Relaxed surfaces of Ti3Zn2N (P4132)

Miller indices refer to the conventional cell with roughly a = 6.9 Å. A slab's termination, or an adsorbate's site, needn't be the most stable one. Unless it was free, the lattice is the bulk crystal's, which may come from another functional.

A (110) slab (12 N, 36 Ti and 24 Zn atoms, net moment 24.4 μB), relaxed in r2SCAN with the first 29 atoms held:
72
Lattice="6.8252 0 0 0 9.6522 0 0 0 29.1783" pbc="T T F"
Ti 4.845 0.797 11.767
Ti 3.687 6.442 11.767
Zn 2.205 1.707 12.176
Zn 6.326 5.532 12.176
N 4.266 8.446 12.176
Zn 0.499 0 12.882
Zn 1.207 7.239 12.882
Ti 6.551 2.822 12.973
Ti 1.981 4.417 12.973
Ti 5.393 7.648 13.792
Ti 3.138 9.243 13.792
Zn 3.912 2.413 13.883
Zn 4.62 4.826 13.883
Zn 5.618 0.706 14.589
N 0.853 3.62 14.589
Zn 2.914 6.533 14.589
Ti 1.432 1.616 14.998
Ti 0.274 5.623 14.998
Ti 0.853 8.446 15.408
N 2.559 0 15.796
Ti 5.972 3.232 15.796
Ti 2.559 4.008 15.796
N 5.972 7.239 15.796
Ti 4.266 8.446 16.184
Ti 3.687 1.616 16.593
Ti 4.845 5.623 16.593
Zn 6.326 0.706 17.002
N 4.266 3.62 17.002
Zn 2.205 6.533 17.002
Zn 6.533 0.642 7.454
Zn 1.998 6.597 7.454
Zn 1.243 2.462 8.121
Zn 0.464 4.777 8.121
Ti 6.467 7.765 8.281
Ti 2.065 9.126 8.281
Ti 5.377 2.668 9.04
Ti 3.154 4.571 9.04
Zn 3.896 7.248 9.048
Zn 4.636 9.643 9.048
Zn 2.943 1.719 9.739
Zn 5.588 5.52 9.739
N 0.853 8.446 9.757
Ti 0.302 0.808 10.189
Ti 1.404 6.431 10.189
Ti 0.853 3.62 10.587
N 5.971 2.418 10.988
N 2.56 4.821 10.988
Ti 5.993 8.066 10.97
Ti 2.539 8.825 10.97
Ti 4.266 3.62 11.355
Zn 1.226 2.416 17.73
Zn 0.48 4.823 17.73
Ti 6.546 7.651 17.802
Ti 1.986 9.24 17.802
Ti 5.413 2.863 18.624
Ti 3.119 4.377 18.624
Zn 4.6 0.011 18.676
Zn 3.931 7.229 18.676
N 0.853 8.446 19.438
Zn 2.863 1.687 19.565
Zn 5.668 5.552 19.565
Ti 0.244 0.781 19.731
Ti 1.462 6.458 19.731
Ti 0.853 3.62 20.289
N 6.001 2.368 20.646
N 2.531 4.871 20.646
Ti 5.973 8.087 20.615
Ti 2.559 8.804 20.615
Ti 4.266 3.62 20.941
Ti 4.871 0.815 21.275
Ti 3.661 6.424 21.275
N 4.266 8.446 21.567

A (110) slab (12 N, 36 Ti and 24 Zn atoms, net moment 20.5 μB), relaxed in r2SCAN:
72
Lattice="6.8252 0 0 0 9.6522 0 0 0 28.3597" pbc="T T F"
Zn 4.624 0.075 7.528
Ti 5.382 2.666 7.494
Ti 3.149 4.573 7.494
Zn 3.908 7.164 7.528
Zn 2.834 1.838 8.076
Zn 5.698 5.401 8.076
N 0.853 8.446 8.541
Ti 0.348 0.749 8.637
Ti 1.358 6.49 8.637
Ti 0.853 3.62 8.948
Ti 5.847 8.039 9.216
Ti 2.684 8.853 9.216
N 5.989 2.386 9.385
N 2.543 4.853 9.385
Ti 4.266 3.62 9.735
Ti 4.898 0.774 10.211
Ti 3.634 6.465 10.211
Zn 2.22 1.686 10.55
Zn 6.311 5.554 10.55
N 4.266 8.446 10.557
Ti 6.562 2.822 11.348
Ti 1.97 4.418 11.348
Zn 1.208 7.24 11.302
Zn 0.498 9.651 11.302
Ti 5.399 7.658 12.157
Ti 3.132 9.234 12.157
Zn 3.909 2.414 12.262
Zn 4.622 4.825 12.262
Zn 5.605 0.708 12.986
N 0.853 3.62 12.975
Zn 2.926 6.531 12.986
Ti 1.44 1.62 13.389
Ti 0.266 5.619 13.389
Ti 0.853 8.446 13.794
Ti 5.972 3.224 14.18
Ti 2.559 4.015 14.18
N 5.972 7.242 14.18
N 2.559 9.649 14.18
Ti 4.266 8.446 14.566
Ti 3.679 1.62 14.97
Ti 4.853 5.619 14.97
Zn 6.339 0.708 15.374
N 4.266 3.62 15.385
Zn 2.192 6.531 15.374
Zn 1.21 2.414 16.097
Zn 0.497 4.825 16.097
Ti 6.545 7.658 16.203
Ti 1.986 9.234 16.203
Ti 5.382 2.822 17.012
Ti 3.149 4.418 17.012
Zn 3.911 7.24 17.058
Zn 4.621 9.651 17.058
Zn 2.899 1.686 17.81
Zn 5.633 5.554 17.81
N 0.853 8.446 17.803
Ti 0.221 0.774 18.149
Ti 1.485 6.465 18.149
Ti 0.853 3.62 18.625
N 5.955 2.386 18.975
N 2.576 4.853 18.975
Ti 6.097 8.039 19.144
Ti 2.435 8.853 19.144
Ti 4.266 3.62 19.411
Ti 4.771 0.749 19.723
Ti 3.76 6.49 19.723
N 4.266 8.446 19.819
Zn 2.285 1.838 20.284
Zn 6.246 5.401 20.284
Zn 0.495 0.075 20.832
Zn 1.211 7.164 20.832
Ti 6.562 2.666 20.865
Ti 1.97 4.573 20.865

A (111) slab (12 N, 36 Ti and 24 Zn atoms, net moment 25.3 μB), relaxed in r2SCAN with the first 24 atoms held:
72
Lattice="9.6522 0 0 4.8261 8.3591 0 0 0 25.8531" pbc="T T F"
Ti 1.594 0 11.291
N 7.239 0 11.291
Ti 8.855 1.381 11.291
N 1.207 2.09 11.291
N 6.033 6.269 11.291
Ti 4.029 6.978 11.291
Ti 6.033 1.617 11.959
Ti 3.21 2.326 11.959
Ti 5.235 4.416 11.959
Zn 7.945 3.772 12.48
Zn 12.065 4.994 12.48
Zn 8.946 7.952 12.48
Zn 9.652 5.573 12.889
N 4.826 2.786 13.261
Ti 10.471 2.786 13.261
Ti 6.83 6.257 13.261
Ti 11.656 7.675 13.261
Zn 0 0 13.633
Zn 2.413 0.578 14.041
Zn 7.945 1.801 14.041
Zn 4.12 5.98 14.041
Ti 5.235 1.157 14.563
Ti 3.21 3.247 14.563
Ti 6.033 3.956 14.563
Ti 3.941 1.482 7.451
Ti 6.398 2.672 7.451
Ti 4.139 4.205 7.451
N 5.766 0.742 7.575
N 2.586 2.994 7.575
N 6.126 4.622 7.575
Ti 10.952 4.485 8.076
Ti 8.06 4.991 8.076
Ti 9.945 7.242 8.076
Zn 8.93 2.428 8.513
Zn 12.737 6.519 8.513
Zn 7.29 7.771 8.513
Zn 0 0 8.946
Ti 6.918 0.608 9.263
Ti 1.894 2.064 9.263
N 9.652 5.573 9.33
Ti 5.667 5.687 9.263
Zn 4.826 2.786 9.759
Zn 4.11 0.421 10.148
Zn 7.233 3.348 10.148
Zn 3.136 4.589 10.148
Ti 10.09 3.948 10.613
Ti 8.026 6.006 10.613
Ti 10.84 6.764 10.613
N 10.845 3.483 15.233
Ti 8.84 4.202 15.203
N 7.246 5.584 15.233
Ti 11.245 5.554 15.203
Ti 8.872 6.962 15.203
N 10.865 7.651 15.233
Ti 10.095 1.631 15.865
Ti 6.017 7.16 15.865
Ti 12.844 7.927 15.865
Zn 3.136 1.018 16.455
Zn 7.202 2.207 16.455
Zn 4.14 5.134 16.455
Zn 4.826 2.786 16.844
N 0 0 17.082
Ti 11.567 3.614 17.148
Ti 6.999 4.893 17.148
Ti 10.391 8.21 17.148
Zn 9.652 5.573 17.604
Zn 9.053 3.151 17.956
Zn 12.049 6.265 17.956
Zn 7.854 7.302 17.956
Ti 8.18 0.611 18.345
Ti 1.265 0.969 18.345
Ti 5.033 6.779 18.345

A (221) slab (20 N, 60 Ti and 40 Zn atoms, net moment 45.2 μB), relaxed in r2SCAN with the first 38 atoms held:
120
Lattice="9.6522 0 0 4.8261 14.4783 0 0 0 25.9572" pbc="T T F"
Zn 7.945 13.203 10.881
Ti 2.004 1.329 10.956
Zn 2.413 4.12 10.977
Ti 6.033 10.988 10.966
Ti 8.855 7.921 11.138
Ti 5.235 4.819 11.321
N 10.859 7.239 11.331
Zn 8.946 1.275 11.782
N 4.826 12.467 11.9
Ti 10.471 12.467 11.9
Zn 4.12 9.182 12.018
N 6.033 3.217 12.469
Ti 10.062 5.638 12.479
Ti 4.029 2.535 12.662
Zn 7.239 6.336 12.823
Ti 6.83 9.128 12.845
Ti 6.033 13.947 12.835
Zn 7.945 11.731 12.92
N 2.413 1.207 13.038
Ti 6.421 1.207 13.038
Ti 8.036 3.627 13.048
Zn 9.652 9.887 13.016
Ti 12.863 13.265 13.028
Zn 4.826 7.004 13.059
Ti 1.207 2.945 13.241
Zn 3.119 5.16 13.156
Ti 11.656 7.764 13.231
Zn 12.065 10.555 13.252
Ti 8.855 14.356 13.413
Ti 5.235 11.254 13.596
N 10.859 13.674 13.606
Zn 8.946 7.71 14.057
Ti 5.645 4.424 14.175
N 9.652 4.424 14.175
Zn 8.946 1.138 14.293
N 6.033 9.652 14.744
Ti 10.062 12.072 14.754
Ti 4.029 8.97 14.937
Ti 5.539 14.214 7.468
Zn 8.991 10.801 7.655
N 9.707 14.384 7.908
Ti 5.063 7.216 8.096
Ti 8.893 4.153 8.207
N 10.9 4.669 8.174
Ti 6.068 1.317 8.268
Zn 12.092 7.909 8.333
Zn 12.792 13.418 8.344
Ti 11.598 10.657 8.396
Zn 4.795 11.5 8.443
Ti 1.583 2.771 8.469
N 7.348 2.899 8.466
Zn 7.838 6.731 8.525
Zn 9.643 8.543 8.479
Ti 3.129 0.278 8.552
Ti 3.192 5.168 8.555
Ti 6.085 4.583 8.711
Ti 6.952 9.317 8.747
Zn 7.172 12.149 8.676
Ti 8.868 1.494 8.951
Ti 10.225 12.906 9.013
N 1.183 0.817 9.1
Ti 10.458 6.111 9.527
Zn 4.161 9.337 9.477
Zn 4.105 2.743 9.602
N 4.819 5.988 9.661
N 10.852 11.257 10.22
Ti 5.252 13.668 10.194
Ti 8.848 10.603 10.387
Zn 12.04 14.417 10.543
Ti 6.781 2.699 10.585
Zn 7.964 5.297 10.646
Ti 6.009 7.517 10.573
Ti 11.243 9.233 10.737
Ti 12.859 11.683 10.744
Zn 4.81 0.613 10.825
Zn 9.663 3.452 10.773
Ti 3.19 6.789 10.768
N 7.247 9.237 10.773
Ti 2.041 1.086 15.089
Ti 10.856 5.91 15.114
Zn 7.257 12.792 15.075
Zn 3.119 3.682 15.182
Zn 4.813 1.824 15.307
Ti 8.04 5.212 15.331
Ti 6.415 7.65 15.318
N 12.07 7.663 15.291
Ti 8.014 10.104 15.306
Zn 4.826 13.444 15.287
Zn 12.784 11.594 15.431
Zn 7.234 2.474 15.511
Ti 10.833 9.379 15.503
Ti 11.626 14.197 15.511
Ti 4.025 6.301 15.646
Ti 10.07 3.203 15.924
N 6.018 5.621 15.86
N 9.644 10.91 16.42
Zn 8.942 14.17 16.497
Zn 8.979 7.561 16.603
Ti 5.631 10.766 16.556
N 1.145 1.546 17.003
Ti 5.297 3.99 17.005
Ti 8.886 0.927 17.125
Zn 2.4 4.769 17.329
Ti 11.798 7.58 17.315
Ti 10.907 12.309 17.382
Ti 2.957 2.136 17.479
Zn 12.673 10.159 17.546
Ti 8.016 11.715 17.527
Ti 6.419 14.077 17.505
Zn 9.625 5.378 17.565
Zn 4.816 8.317 17.603
Ti 6.104 1.155 17.721
Zn 7.85 3.519 17.718
Ti 6.715 6.224 17.662
Zn 7.262 8.966 17.745
N 12.161 14.035 17.654
Ti 13.699 12.741 17.824
N 6.053 12.195 17.899
Ti 9.887 9.673 17.981
Zn 4.136 6.053 18.471

A (211) slab (16 N, 48 Ti and 32 Zn atoms, net moment 30.9 μB), relaxed in r2SCAN:
96
Lattice="9.6522 0 0 0 11.8215 0 0 0 25.8701" pbc="T T F"
Ti 7.796 10.197 7.508
Zn 8.738 1.149 7.725
Ti 6.567 2.838 7.694
Ti 1.213 11.263 7.823
N 5.947 10.326 8.07
Zn 0.003 3.579 8.185
Ti 5.228 8.222 8.206
Zn 7.915 7.629 8.418
Ti 4.09 10.93 8.403
N 2.533 0.484 8.749
Zn 2.488 4.114 8.732
Zn 2.46 8.819 8.663
Ti 6.394 0.458 8.892
Ti 0.805 6.597 8.852
N 4.961 6.474 9.045
Zn 7.982 5.219 9.081
Ti 3.979 1.786 9.165
Zn 0.041 9.185 9.318
Ti 5.311 4.536 9.375
N 5.973 2.482 9.505
Ti 1.223 1.784 9.838
Zn 8.933 11.517 9.767
Ti 6.818 9.649 9.945
Ti 3.197 6.443 9.99
Ti 8.036 2.499 10.089
Ti 1.984 10.994 10.413
Ti 6.033 7.135 10.598
Zn 4.117 9.18 10.609
Ti 0.461 4.439 10.746
N 1.234 6.434 10.82
Zn 4.828 11.537 11.023
Zn 3.168 3.651 11.1
Ti 8.864 7.081 11.073
N 0.01 2.477 11.473
Ti 5.654 2.489 11.527
Zn 7.257 4.827 11.52
Ti 1.618 8.391 11.546
Zn 7.244 0.13 11.573
N 7.28 8.413 11.612
Zn 3.124 1.283 11.931
Ti 8.882 9.691 12.006
Zn 4.846 5.195 12.144
Ti 0.408 0.522 12.206
N 1.219 10.362 12.265
Ti 2.059 5.72 12.601
Zn 4.141 7.588 12.565
Ti 6.061 9.671 12.798
Ti 8.049 2.48 12.878
Ti 3.223 10.327 12.992
Ti 1.235 3.135 13.072
Zn 8.967 5.219 13.305
Ti 6.885 7.087 13.269
N 6.045 2.444 13.605
Ti 5.234 0.463 13.664
Zn 0.02 7.612 13.726
Ti 4.056 3.116 13.864
Zn 7.95 11.523 13.939
Zn 2.418 0.855 14.297
N 2.454 4.393 14.258
Ti 6.444 4.416 14.324
Ti 0.828 10.317 14.343
Zn 2.431 7.98 14.35
N 4.836 10.329 14.397
Zn 0.002 1.27 14.847
Ti 4.038 5.725 14.797
Zn 7.995 9.156 14.77
N 6.06 6.373 15.051
Ti 5.287 8.367 15.124
Zn 8.943 3.627 15.262
Ti 1.207 5.671 15.272
Ti 6.81 1.813 15.457
Ti 3.21 10.307 15.782
Ti 1.992 3.158 15.925
Ti 8.023 6.364 15.881
Ti 6.049 11.023 16.032
Zn 4.107 1.29 16.103
N 1.147 10.324 16.365
Ti 0.484 8.271 16.495
Zn 4.867 3.622 16.552
Ti 8.805 11.021 16.705
N 0.135 6.333 16.825
Zn 3.155 7.587 16.79
Ti 1.568 0.527 16.978
Ti 5.632 6.209 17.018
N 7.359 0.501 17.121
Zn 7.314 8.693 17.138
Zn 7.286 3.988 17.207
Ti 8.916 1.876 17.467
Zn 3.089 5.178 17.452
Ti 0.402 4.584 17.664
Zn 4.829 9.228 17.685
N 1.121 2.481 17.8
Ti 6.039 1.543 18.047
Zn 3.912 11.658 18.145
Ti 1.741 9.969 18.176
Ti 2.97 2.61 18.362

A (210) slab (16 N, 48 Ti and 32 Zn atoms, net moment 31.3 μB), relaxed in r2SCAN:
96
Lattice="6.8252 0 0 0 15.2615 0 0 0 26.7221" pbc="T T F"
Zn 4.592 13.2 7.494
Ti 4.029 6.835 7.646
Ti 1.442 9.667 7.573
N 2.752 8.235 7.754
Zn 2.125 4.749 7.875
N 0.861 11.585 7.922
Zn 0.547 2.783 8.033
Ti 5.412 0.447 8.224
Zn 2.861 14.713 8.527
Ti 5.881 11.077 8.62
Ti 0.355 13.499 8.653
Ti 3.201 2.265 8.8
Ti 2.615 11.827 8.831
Zn 6.237 8.338 8.88
Ti 6.51 5.589 9.043
Ti 3.651 9.361 9.13
Ti 1.913 7.029 9.292
Zn 3.933 4.814 9.616
Zn 5.628 2.939 9.77
Ti 0.907 0.886 9.91
N 6.045 14.859 9.925
N 4.268 11.128 9.963
Ti 4.912 13.09 10.206
Zn 1.159 9.682 10.258
Ti 1.43 3.694 10.44
Zn 4.6 7.105 10.403
Ti 4.284 0.637 10.663
N 2.576 1.909 10.724
N 0.854 5.752 10.692
Zn 2.221 13.818 10.832
Zn 0.5 11.987 10.998
Ti 5.41 9.827 11.231
Zn 2.9 8.485 11.629
Ti 5.959 4.977 11.708
Ti 0.261 7.494 11.717
Ti 3.138 11.336 11.717
Ti 2.557 5.718 11.927
Ti 3.7 3.196 11.96
Ti 6.572 14.656 11.953
Zn 6.346 2.19 12.065
Ti 1.996 0.888 12.46
Zn 3.918 13.969 12.687
Zn 5.611 12.128 12.837
N 4.27 4.966 12.971
N 5.96 8.767 12.985
Ti 0.842 10.038 12.992
Ti 4.838 6.983 13.225
Zn 1.222 3.599 13.262
Zn 4.635 0.979 13.46
Ti 1.425 12.857 13.497
Ti 4.255 9.802 13.73
N 2.547 11.073 13.737
N 0.857 14.874 13.751
Zn 2.198 7.712 13.885
Zn 0.506 5.87 14.035
Ti 5.408 3.69 14.262
Zn 2.933 2.389 14.657
Ti 0.288 1.383 14.762
Ti 3.16 5.184 14.769
Ti 5.969 14.122 14.795
Ti 6.551 8.504 15.005
Ti 3.673 12.346 15.005
Ti 2.547 14.863 15.014
Zn 6.312 11.355 15.093
Ti 1.998 10.013 15.491
Zn 3.913 7.853 15.724
Zn 5.634 6.022 15.89
N 5.989 2.67 15.998
N 4.266 14.087 16.03
Ti 0.871 3.941 16.059
Ti 4.843 0.885 16.283
Zn 1.188 12.735 16.319
Ti 1.499 6.75 16.516
Zn 4.572 10.158 16.465
Ti 4.32 3.693 16.812
N 2.632 4.98 16.797
N 0.856 8.712 16.759
Zn 2.215 1.64 16.953
Zn 0.521 15.026 17.106
Ti 5.326 12.811 17.431
Ti 0.238 10.479 17.592
Ti 3.097 14.251 17.679
Zn 2.824 11.502 17.842
Ti 6.613 2.313 17.922
Ti 6.028 8.013 17.891
Ti 3.767 6.341 18.069
Ti 2.469 8.763 18.103
Zn 6.273 5.127 18.195
Ti 2 4.131 18.498
Zn 3.959 1.796 18.689
N 4.274 8.255 18.8
Zn 5.538 15.091 18.848
N 6.164 11.605 18.968
Ti 4.855 10.173 19.149
Ti 0.616 13.005 19.076
Zn 1.179 6.64 19.228

A (310) slab (20 N, 60 Ti and 40 Zn atoms, net moment 45.1 μB), relaxed in r2SCAN:
120
Lattice="6.8252 0 0 0 21.583 0 0 0 25.4915" pbc="T T F"
Zn 1.27 21.338 7.644
N 0.789 17.389 7.684
Ti 4.987 3.223 7.947
Ti 6.482 10.899 7.977
N 5.84 4.946 8.056
Ti 0.665 6.037 8.119
Ti 6.102 16.367 8.203
Zn 5.754 8.286 8.258
Zn 6.385 13.605 8.268
Zn 3.896 9.996 8.416
Ti 3.758 14.619 8.45
Ti 2.497 17.04 8.447
Ti 2.021 12.039 8.493
Ti 5.406 21.182 8.458
Zn 0.513 1.921 8.562
Zn 2.256 3.756 8.57
Zn 3.037 19.876 8.646
Ti 4.119 5.913 8.705
Ti 0.345 18.953 8.717
Ti 1.473 8.814 8.932
N 2.398 7.032 8.981
Ti 3.158 1.201 9.267
Zn 4.634 12.198 9.437
N 4.309 16.271 9.412
N 0.864 10.758 9.577
Zn 1.274 14.781 9.58
Ti 6.467 4.375 9.97
Ti 4.85 18.164 9.966
N 5.956 19.986 10.05
Ti 0.839 21.263 10.235
Zn 5.598 1.729 10.341
Zn 6.291 7.123 10.4
Zn 3.884 3.582 10.497
Ti 3.649 8.08 10.462
Ti 5.956 9.908 10.455
Ti 1.936 5.748 10.559
Ti 5.437 14.776 10.588
Zn 0.502 16.936 10.683
Ti 2.547 10.579 10.802
Ti 0.295 12.405 10.798
Zn 2.937 13.386 10.834
Zn 2.217 18.781 10.77
Ti 4.296 20.894 10.941
N 2.563 0.541 11.131
Ti 1.406 2.345 11.143
Ti 3.139 16.176 11.249
Zn 4.578 5.717 11.563
N 0.839 4.315 11.673
N 4.258 9.711 11.705
Zn 1.188 8.32 11.772
Ti 6.555 19.44 11.986
Ti 4.858 11.698 12.23
N 5.99 13.488 12.225
Ti 0.877 14.719 12.403
Zn 6.31 0.644 12.517
Zn 5.617 16.827 12.503
Ti 3.669 1.639 12.562
Ti 5.953 3.426 12.593
Zn 3.909 18.66 12.609
Ti 1.972 20.858 12.708
Ti 5.385 8.279 12.783
Ti 2.54 4.128 12.898
Ti 0.256 5.915 12.929
Zn 0.497 10.477 12.882
Zn 2.897 6.91 12.974
Zn 2.205 12.31 12.988
Ti 4.29 14.418 13.088
N 2.578 15.649 13.267
Ti 1.446 17.439 13.261
Ti 3.142 9.697 13.506
Zn 4.601 20.817 13.72
N 4.251 3.239 13.818
N 0.845 19.427 13.787
Zn 1.165 1.837 13.929
Ti 6.551 12.961 14.243
Ti 4.819 5.209 14.348
N 5.975 7.013 14.36
Ti 0.883 8.243 14.551
Zn 5.63 10.356 14.722
Zn 6.35 15.752 14.657
Ti 3.708 16.732 14.694
Ti 5.96 18.558 14.689
Zn 3.915 12.201 14.809
Ti 5.349 1.806 14.932
Ti 2.024 14.361 14.903
Zn 0.471 3.972 14.994
Ti 2.544 19.229 15.036
Ti 0.237 21.057 15.029
Zn 2.879 0.431 15.091
Zn 2.186 5.825 15.151
Ti 4.252 7.874 15.256
N 2.543 9.152 15.442
Ti 3.055 3.179 15.522
Ti 1.438 10.973 15.525
Zn 4.687 14.357 15.912
N 4.277 18.379 15.914
N 0.896 12.866 16.08
Zn 1.222 16.939 16.054
Ti 6.57 6.354 16.224
N 5.81 0.522 16.511
Ti 4.886 20.323 16.56
Ti 0.707 1.641 16.786
Zn 6.449 9.261 16.845
Ti 3.757 10.184 16.775
Zn 5.669 3.798 16.922
Zn 3.926 5.633 16.93
Ti 1.993 7.955 17.034
Ti 5.91 12.097 17.045
Ti 0.345 14.518 17.042
Ti 5.434 17.098 16.999
Zn 0.483 19.141 17.075
Zn 2.972 15.532 17.224
Zn 2.341 20.851 17.234
Ti 2.69 12.77 17.289
Ti 4.077 1.517 17.372
N 2.427 2.608 17.435
Ti 1.574 4.331 17.545
Ti 3.07 18.238 17.515
Zn 4.683 7.799 17.847
N 4.201 11.748 17.807
